Relaxed structures: amorphous Ni77P23

A learned potential made each cell by melting and quenching, and DFT then relaxed it at 0 K.

A cell of the glass, with its volume free (Ni75P22), relaxed in r2SCAN:
97
Lattice="10.1654 0 0 0 10.1654 0 0 0 10.1654" pbc="T T T"
Ni 5.023 0.558 0.272
Ni 2.855 9.521 0.274
Ni 1.168 1.416 0.397
Ni 9.418 5.962 0.365
Ni 4.149 4.272 0.614
P 5.318 6.242 0.628
Ni 7.292 1.331 0.734
P 2.11 3.442 0.703
P 6.812 9.363 0.856
Ni 7.994 3.724 0.981
Ni 0.958 7.787 0.965
Ni 9.547 10.015 0.958
Ni 3.293 6.796 1.061
P 9.314 2.005 1.185
Ni 8.481 7.973 1.425
Ni 1.363 5.305 1.665
Ni 7.23 5.889 1.667
P 1.411 9.827 1.809
Ni 3.109 1.193 1.879
Ni 5.476 2.524 2.125
Ni 5.89 7.835 2.194
Ni 0.63 3.105 2.354
Ni 5.282 0.042 2.544
P 9.91 6.576 2.549
Ni 3.409 8.732 2.462
Ni 5.018 5.383 2.697
Ni 3.1 3.553 2.772
P 6.817 4.125 2.937
Ni 7.745 9.841 2.856
Ni 7.89 2.26 2.967
Ni 10.023 0.944 3.081
Ni 8.992 4.737 3.212
Ni 0.01 8.691 3.201
Ni 2.01 6.971 3.267
Ni 7.96 7.267 3.705
P 3.995 1.603 3.774
Ni 2.008 0.016 3.854
P 6.05 8.805 4.147
Ni 1.22 4.692 4.222
P 3.399 5.231 4.162
Ni 4.409 7.248 4.229
Ni 5.065 3.502 4.434
Ni 6.199 1.089 4.521
Ni 1.94 2.242 4.577
Ni 9.764 2.74 4.627
P 8.419 1.056 4.683
Ni 6.868 5.334 4.718
Ni 4.182 9.685 4.712
Ni 10.144 6.835 4.847
P 1.535 8.398 4.978
Ni 7.865 9.185 5.199
Ni 10.144 9.987 5.437
Ni 7.451 3.038 5.454
Ni 2.423 6.545 5.634
Ni 9.168 4.818 5.699
P 8.24 6.753 5.932
Ni 6.203 7.449 5.932
Ni 4.058 1.698 5.972
Ni 2.925 4.022 6.07
Ni 4.836 5.449 6.079
P 0.833 3.56 6.15
Ni 2.402 9.858 6.349
P 5.63 3.284 6.587
Ni 5.785 9.933 6.568
Ni 3.97 7.979 6.735
Ni 8.016 0.999 6.857
Ni 0.669 1.51 6.941
Ni 0.629 8.043 7.092
Ni 7.08 4.894 7.222
Ni 1.004 5.449 7.268
Ni 7.93 8.392 7.413
Ni 9.338 3.368 7.603
P 3.197 5.827 7.564
P 9.577 9.865 7.62
P 2.768 1.376 7.742
Ni 9.003 6.297 7.989
P 5.782 8.388 8.023
Ni 5.207 1.655 8.071
Ni 1.76 3.243 8.23
Ni 4.309 4.019 8.219
Ni 3.92 9.774 8.322
Ni 5.072 6.418 8.478
Ni 7.28 2.643 8.644
Ni 1.36 9.966 8.646
Ni 2.677 7.673 8.848
Ni 6.979 10.043 8.921
Ni 9.294 1.294 9.079
P 8.376 4.577 9.123
P 0.691 6.863 9.093
Ni 9.427 8.473 9.318
Ni 2.192 5.292 9.492
Ni 6.291 4.717 9.63
Ni 7.168 7.317 9.63
Ni 3.373 2.093 9.705
Ni 0.044 3.589 10.02
P 5.562 2.659 10.056
Ni 4.931 8.33 10.114

A cell of the glass, with its volume free (Ni79P24), relaxed in r2SCAN:
103
Lattice="10.377 0 0 0 10.377 0 0 0 10.377" pbc="T T T"
Ni 8.375 1.489 0.027
Ni 1.607 6.486 0.011
P 9.063 9.723 0.044
Ni 9.511 6.159 0.074
Ni 5.683 7.131 0.118
Ni 3.342 8.452 0.117
P 5.413 9.349 0.139
Ni 1.683 2.56 0.348
Ni 2.964 4.525 0.314
Ni 8.125 4.019 0.53
Ni 0.768 8.859 0.53
Ni 5.567 4.51 0.771
Ni 2.752 0.468 0.937
P 7.425 6.095 0.99
Ni 5.194 1.008 1.051
Ni 0.498 4.539 1.233
Ni 3.911 6.347 1.308
Ni 8.834 8.022 1.414
Ni 7.186 9.951 1.546
P 0.437 6.743 1.822
Ni 9.877 2.357 1.869
Ni 3.577 2.881 1.903
Ni 7.134 2.221 1.994
Ni 9.612 10.368 2.057
Ni 2.282 7.736 2.184
Ni 4.884 9.08 2.233
P 1.663 1.82 2.393
Ni 9.069 5.834 2.638
Ni 7.057 4.544 2.686
P 4.482 4.832 2.726
Ni 2.232 5.201 2.808
Ni 6.888 7.263 2.842
Ni 1.45 10.04 2.763
P 5.882 0.778 3.111
P 8.459 9.029 3.341
Ni 3.653 0.78 3.373
P 8.495 3.017 3.542
Ni 0.077 8.153 3.516
Ni 0.07 3.958 3.611
Ni 4.368 7.079 3.624
P 3.161 9.027 3.611
Ni 5.225 2.921 3.652
Ni 8.039 0.875 3.86
Ni 0.335 1.431 4.101
Ni 2.405 2.968 4.083
Ni 6.536 9.362 4.259
Ni 5.864 5.252 4.489
Ni 2.129 7.08 4.652
Ni 8.282 4.78 4.827
Ni 10.214 6.16 4.819
Ni 3.607 4.93 4.894
P 1.487 4.879 4.985
P 6.042 7.334 5.002
Ni 8.254 7.64 5.068
Ni 1.737 9.594 5.178
Ni 9.601 9.916 5.166
Ni 5.336 0.968 5.255
Ni 4.381 9.007 5.44
P 4.307 2.923 5.621
Ni 8.972 2.255 5.681
Ni 2.87 1.258 5.753
Ni 6.528 3.133 5.826
P 0.792 1.694 6.225
Ni 0.331 7.969 6.341
Ni 7.405 0.311 6.41
Ni 4.407 6.771 6.433
Ni 10.326 4.251 6.479
P 2.596 8.005 6.54
Ni 2.294 3.472 6.595
Ni 6.756 5.78 6.632
P 8.149 4.079 6.889
P 8.779 8.888 6.909
Ni 1.875 5.945 6.982
Ni 6.653 8.318 6.953
Ni 9.047 6.383 7.061
Ni 4.621 4.487 7.173
P 5.335 10.226 7.196
Ni 3.076 9.915 7.345
Ni 0.625 10.243 7.468
Ni 4.859 1.97 7.567
Ni 10.102 2.241 8.033
Ni 7.66 2.289 8.017
P 5.591 6.389 8.344
Ni 8.775 0.119 8.383
Ni 2.215 1.766 8.4
P 0.295 6.273 8.516
Ni 1.807 8.004 8.541
Ni 4.777 8.425 8.486
P 3.205 3.852 8.623
Ni 9.104 4.503 8.732
Ni 6.491 4.285 8.76
Ni 9.597 8.17 8.827
Ni 1.135 4.294 8.905
Ni 3.578 6.096 8.967
Ni 6.417 0.557 9.086
Ni 7.602 6.435 9.06
Ni 4.096 0.299 9.326
P 2.026 10.016 9.367
Ni 7.301 8.754 9.576
Ni 4.3 2.612 9.934
Ni 0.287 0.767 9.958
P 9.994 3.03 10.118
P 6.472 2.585 10.176

A cell of the glass, with its volume free (Ni75P22), relaxed in r2SCAN:
97
Lattice="10.1686 0 0 0 10.1686 0 0 0 10.1686" pbc="T T T"
Ni 6.765 1.974 0.015
Ni 4.121 2.754 0.085
Ni 2.689 6.96 0.406
P 8.223 7.834 0.525
Ni 6.88 9.686 0.688
Ni 2.671 0.946 0.928
P 1.226 5.413 0.851
Ni 8.245 5.687 1.019
P 4.775 6.164 1.113
Ni 1.255 3.164 1.237
Ni 5.914 4.241 1.154
Ni 0.289 7.423 1.186
P 0.879 9.753 1.249
Ni 3.233 4.676 1.361
Ni 9.749 1.365 1.632
Ni 8.354 3.394 1.691
Ni 6.425 7.442 1.723
P 4.886 9.349 1.757
Ni 2.724 8.792 1.95
Ni 8.926 9.328 2.033
Ni 5.116 1.458 2.055
P 3.295 2.635 2.184
Ni 7.51 1.14 2.54
Ni 10.038 5.029 2.624
Ni 2.016 6.43 2.767
Ni 8.525 7.115 2.864
Ni 1.671 1.206 2.999
P 6.542 3.075 3.003
Ni 4.487 7.306 3.139
P 0.159 2.865 3.19
Ni 7.066 5.197 3.174
Ni 4.636 4.177 3.391
Ni 0.736 8.925 3.45
Ni 2.063 3.905 3.48
Ni 6.367 9.238 3.504
Ni 3.961 9.875 3.702
P 0.179 6.862 3.867
Ni 9.678 0.836 4.007
P 6.701 7.157 4.113
Ni 8.463 3.048 4.19
Ni 3.497 2.04 4.311
Ni 5.824 1.457 4.43
P 3.333 5.877 4.399
P 7.675 0.494 4.643
Ni 2.598 7.971 4.644
Ni 8.583 8.713 4.679
Ni 1.24 5.448 5.134
Ni 8.64 5.827 5.08
Ni 2.045 0.334 5.162
Ni 6.455 3.809 5.264
Ni 5.312 5.952 5.277
Ni 0.541 2.983 5.452
Ni 4.79 8.364 5.529
Ni 3.317 4.073 5.592
P 0.194 9.79 5.696
Ni 0.415 7.626 5.893
Ni 4.241 0.416 6.028
P 4.832 2.539 6.055
Ni 6.956 7.671 6.239
Ni 8.9 1.319 6.266
P 8.548 3.647 6.287
Ni 6.692 10.152 6.528
Ni 3.025 6.243 6.667
Ni 2.561 2.105 6.851
Ni 2.646 8.807 6.876
P 1.73 4.194 7.079
P 8.808 7.006 7.076
Ni 5.079 4.386 7.226
Ni 9.913 5.117 7.184
Ni 9.004 9.117 7.232
Ni 7.344 5.338 7.256
Ni 7.037 2.57 7.453
Ni 0.951 0.321 7.593
Ni 5.2 6.841 7.647
Ni 4.848 9.192 7.841
Ni 10.007 2.762 7.892
Ni 4.828 1.773 8.081
Ni 0.84 7.84 8.236
P 3.199 7.433 8.492
Ni 8.502 0.831 8.647
P 6.441 0.262 8.732
Ni 1.662 5.664 8.722
Ni 7.148 8.295 8.717
P 2.83 1.169 8.857
Ni 2.04 3.246 9.035
P 5.714 3.743 9.135
Ni 9.071 6.534 9.127
Ni 4.056 5.253 9.286
Ni 7.792 4.121 9.363
Ni 2.353 9.265 9.478
Ni 0.703 1.225 9.721
Ni 6.398 6.073 9.653
Ni 9.682 9.178 9.74
Ni 10.056 4.392 9.761
Ni 4.665 0.284 10.011
P 9.044 2.419 9.985
Ni 4.851 8.016 10.026

A cell of the glass, with its volume free (Ni79P24), relaxed in r2SCAN:
103
Lattice="10.3732 0 0 0 10.3732 0 0 0 10.3732" pbc="T T T"
Ni 9.446 6.852 0.035
Ni 5.7 8.864 0.041
Ni 2.72 5.177 0.092
Ni 3.204 8.994 0.129
Ni 0.559 9.802 0.136
Ni 5.263 4.592 0.266
Ni 2.618 0.857 0.364
P 0.596 5.296 0.383
Ni 1.291 7.485 0.492
P 7.503 7.725 0.669
Ni 3.607 2.97 0.851
P 9.175 0.159 1.226
Ni 4.759 0.355 1.43
Ni 0.6 1.578 1.371
P 7.657 4.006 1.356
Ni 9.811 3.888 1.499
Ni 5.996 2.452 1.706
Ni 7.233 9.693 1.705
Ni 5.761 6.966 1.788
Ni 9.35 8.4 1.922
P 3.976 4.928 2.008
Ni 3.046 6.914 2.034
P 4.396 8.637 1.978
Ni 8.402 1.936 2.124
Ni 8.209 6.072 2.133
Ni 1.849 3.994 2.222
Ni 2.34 9.622 2.278
Ni 0.387 6.137 2.403
Ni 2.858 1.632 2.696
Ni 6.109 4.722 2.717
P 0.882 8.213 2.953
Ni 0.015 10.314 3.066
P 5.019 1.284 3.417
Ni 0.212 2.528 3.468
Ni 8.398 3.983 3.53
Ni 4.319 3.364 3.55
Ni 7.431 7.935 3.578
Ni 5.599 9.537 3.602
Ni 7.996 0.052 3.854
Ni 3.002 5.361 3.965
Ni 3.442 8.214 4.026
P 0.798 4.685 4.08
P 7.266 5.842 4.214
Ni 5.267 6.583 4.212
P 1.631 1.067 4.302
Ni 9.439 6.059 4.424
P 8.63 2.054 4.479
Ni 6.482 2.562 4.452
Ni 1.358 6.937 4.588
Ni 3.648 0.203 4.78
Ni 9.518 8.609 4.763
Ni 2.247 3.104 4.891
Ni 1.503 9.365 4.874
Ni 10.145 0.783 5.428
P 7.096 9.207 5.457
Ni 10.071 3.408 5.614
P 3.616 6.686 5.681
Ni 4.306 4.506 5.81
Ni 7.923 4.583 5.842
Ni 4.974 8.648 5.841
Ni 7.674 7.168 5.988
Ni 7.719 0.897 6.147
Ni 4.428 2.07 6.16
Ni 1.501 5.078 6.291
Ni 2.071 1.178 6.497
P 6.198 3.416 6.486
Ni 10.186 6.925 6.491
P 0.336 9.173 6.649
Ni 5.58 6.389 6.749
Ni 2.116 7.785 6.825
P 4.07 0 7.039
P 2.806 3.485 7.044
Ni 8.594 9.04 7.243
P 9.696 4.775 7.288
Ni 8.596 2.719 7.639
Ni 6.264 9.771 7.594
Ni 10.165 0.57 7.825
Ni 0.774 3.024 7.807
Ni 3.373 5.897 7.887
Ni 6.174 1.828 7.966
Ni 7.135 4.728 8.034
Ni 4.75 3.83 8.237
Ni 8.745 6.56 8.205
Ni 4.304 8.386 8.177
P 8.008 0.611 8.359
Ni 2.203 9.944 8.376
Ni 0.931 5.847 8.646
Ni 6.725 7.615 8.625
Ni 0.244 8.266 8.635
Ni 3.038 2.132 8.697
P 5.475 5.852 8.832
P 2.395 7.59 9.011
Ni 4.545 0.281 9.208
P 1.068 1.317 9.353
Ni 9.387 4.356 9.414
Ni 8.532 9.252 9.787
Ni 9.283 1.694 9.919
P 5.136 2.26 9.932
Ni 7.216 3.138 9.853
Ni 6.814 0.764 10.202
Ni 1.303 3.271 10.233
Ni 7.329 5.693 10.233
Ni 4.26 6.894 10.189

A cell of the glass, with its volume free (Ni75P22), relaxed in r2SCAN:
97
Lattice="10.1462 0 0 0 10.1462 0 0 0 10.1462" pbc="T T T"
Ni 6.28 5.891 0.015
Ni 0.225 2.154 0.1
Ni 3.239 8.881 0.099
Ni 0.478 9.844 0.287
Ni 9.95 7.236 0.642
Ni 5.72 9.902 0.578
P 3.758 0.851 0.713
P 7.092 3.889 0.651
P 5.201 7.768 0.766
Ni 8.2 0.32 0.946
P 2.547 4.333 0.961
Ni 7.55 8.02 0.952
Ni 4.262 5.676 1.205
Ni 8.218 5.723 1.547
P 1.636 7.969 1.48
Ni 4.259 3.154 1.678
Ni 0.465 4.346 1.729
Ni 1.998 2.164 1.781
Ni 8.614 2.805 1.791
Ni 6.378 1.837 1.855
P 0.115 0.994 2.008
Ni 2.203 9.951 2.089
Ni 2.186 6.08 2.408
Ni 9.692 8.957 2.374
Ni 6.272 4.361 2.506
Ni 6.087 6.856 2.639
Ni 3.868 7.971 2.638
Ni 4.217 0.929 2.839
Ni 6.791 9.377 2.814
Ni 10.061 6.543 3.102
P 8.149 7.507 3.075
Ni 8.525 0.823 3.371
Ni 2.477 3.84 3.391
Ni 8.598 4.529 3.514
Ni 0.252 2.526 3.566
Ni 4.297 5.381 3.631
Ni 1.562 8.177 3.754
P 6.154 1.042 3.859
Ni 4.929 3.03 4.044
P 0.536 4.63 4.016
Ni 0.759 0.292 4.185
P 2.895 9.861 4.253
Ni 7.341 2.776 4.391
P 4.984 7.177 4.589
Ni 4.998 9.407 4.553
Ni 2.798 1.861 4.695
Ni 6.463 5.329 4.715
Ni 9.303 8.632 4.818
Ni 2.167 5.804 4.856
Ni 7 7.79 4.938
P 9.249 1.334 5.345
Ni 8.94 6.105 5.294
P 3.535 3.958 5.435
Ni 7.387 0.066 5.463
P 0.716 7.228 5.543
Ni 9.611 3.471 5.622
Ni 3.2 7.983 5.552
Ni 5.346 1.326 5.92
P 7.747 4.412 6.138
Ni 1.053 1.52 6.331
Ni 4.307 5.911 6.298
Ni 3.343 0.152 6.39
Ni 1.209 9.138 6.445
Ni 5.529 3.781 6.513
Ni 1.65 4.099 6.6
Ni 7.587 2.241 6.773
Ni 5.252 8.515 6.864
P 7.571 8.57 7.017
Ni 9.265 0.014 7.113
Ni 6.977 6.429 7.054
Ni 3.543 2.461 7.193
Ni 9.512 7.567 7.23
Ni 1.937 6.56 7.311
Ni 9.541 4.986 7.502
P 3.122 8.668 7.841
P 5.664 2.069 8.016
Ni 9.568 2.605 8.019
Ni 6.884 0.212 8.1
P 1.57 2.568 8.145
P 5.39 5.416 8.19
Ni 7.266 4.267 8.275
Ni 3.36 4.724 8.377
Ni 1.941 0.474 8.529
Ni 4.43 0.376 8.67
Ni 1.151 8.33 8.804
P 0.312 6.287 8.896
Ni 4.217 7.072 8.902
Ni 6.396 8.141 8.977
P 9.003 0.815 9.129
Ni 8.311 6.49 9.151
Ni 8.747 8.847 9.177
Ni 1.194 4.303 9.352
Ni 7.296 2.111 9.574
Ni 5.26 3.618 9.571
Ni 3.046 2.549 9.724
Ni 9.022 4.271 9.909
Ni 2.165 6.411 10.095

A cell of the glass, with its volume free (Ni79P24), relaxed in r2SCAN:
103
Lattice="10.3605 0 0 0 10.3605 0 0 0 10.3605" pbc="T T T"
Ni 6.013 4.659 0.068
Ni 8.457 0.204 0.175
Ni 0.372 4.043 0.317
Ni 0.605 10.215 0.29
Ni 8.339 3.744 0.46
P 9.917 1.892 0.553
Ni 9.82 8.024 0.649
Ni 1.912 1.92 0.758
P 9.271 5.806 0.882
Ni 4.373 2.894 0.971
Ni 2.958 9.587 1.036
P 5.516 6.8 1.349
Ni 7.362 8.026 1.265
Ni 2.521 4.277 1.416
Ni 1.011 6.285 1.423
P 6.456 3.353 1.825
P 7.171 10.12 1.828
Ni 3.355 7.137 1.867
P 3.544 1.031 1.951
Ni 8.192 1.782 2.033
Ni 7.373 5.511 1.961
P 1.12 8.588 2.025
Ni 5.683 1.196 2.161
Ni 5.128 8.978 2.183
Ni 9.331 9.789 2.242
Ni 4.831 5.006 2.437
Ni 0.194 2.697 2.502
Ni 1.403 0.457 2.758
Ni 9.72 4.897 2.867
Ni 9.075 7.248 2.897
Ni 2.844 2.618 3.191
P 2.719 5.42 3.164
Ni 6.302 6.99 3.503
Ni 7.688 3.577 3.594
Ni 2.846 8.903 3.58
Ni 1.275 6.945 3.661
Ni 7.244 9.143 3.71
Ni 5.315 2.937 3.802
Ni 4.196 0.533 4.125
Ni 9.537 1.054 4.069
Ni 0.12 9.029 4.098
P 8.03 5.659 4.227
Ni 7.108 1.232 4.263
Ni 1.288 4.231 4.253
Ni 4.034 6.793 4.344
P 5.056 8.766 4.336
P 1.078 2.029 4.474
Ni 3.699 4.388 4.795
Ni 9.569 3.334 5.025
Ni 6.015 5.095 5.038
Ni 10.04 5.846 5.198
P 8.648 9.828 5.173
Ni 8.327 7.573 5.256
Ni 1.927 0.104 5.362
P 1.631 8.23 5.439
P 5.19 1.8 5.699
Ni 2.952 2.294 5.654
Ni 2.125 6.039 5.745
Ni 5.946 10.09 5.778
Ni 6.948 3.092 5.903
Ni 3.647 8.69 6.042
Ni 5.821 7.445 6.106
P 4.293 5.828 6.36
Ni 0.231 1.491 6.529
Ni 10.351 9.261 6.488
Ni 8.089 1.038 6.638
Ni 8.038 5.235 6.568
Ni 1.29 3.65 6.88
Ni 3.868 0.47 7.041
P 8.853 3.022 7.008
Ni 4.622 3.622 7.002
Ni 7.809 9.064 7.022
P 0.517 5.613 7.22
Ni 9.405 7.175 7.478
Ni 1.587 7.593 7.547
P 2.27 1.737 7.717
P 7.246 7.092 7.754
Ni 5.9 1.55 7.861
Ni 2.769 5.365 7.946
Ni 5.672 5.643 8.027
Ni 5.578 9.292 8.023
Ni 3.956 7.448 8.133
Ni 7.031 3.756 8.33
Ni 9.659 0.038 8.417
Ni 9.602 4.306 8.488
Ni 1.955 9.992 8.467
P 7.364 0.149 8.654
Ni 0.59 2.119 8.973
Ni 8.544 2.086 9.003
P 0.203 8.569 8.965
P 4.982 3.197 9.131
Ni 2.795 3.321 9.262
Ni 8.163 8.458 9.312
Ni 0.206 6.314 9.403
P 3.886 9.223 9.404
Ni 7.946 5.882 9.492
Ni 3.871 1.09 9.587
Ni 5.914 7.44 9.669
P 2.045 5.37 10.003
Ni 2.19 7.783 9.957
Ni 4.066 5.938 10.148
Ni 6.483 2.035 10.299
Ni 5.899 9.946 10.353
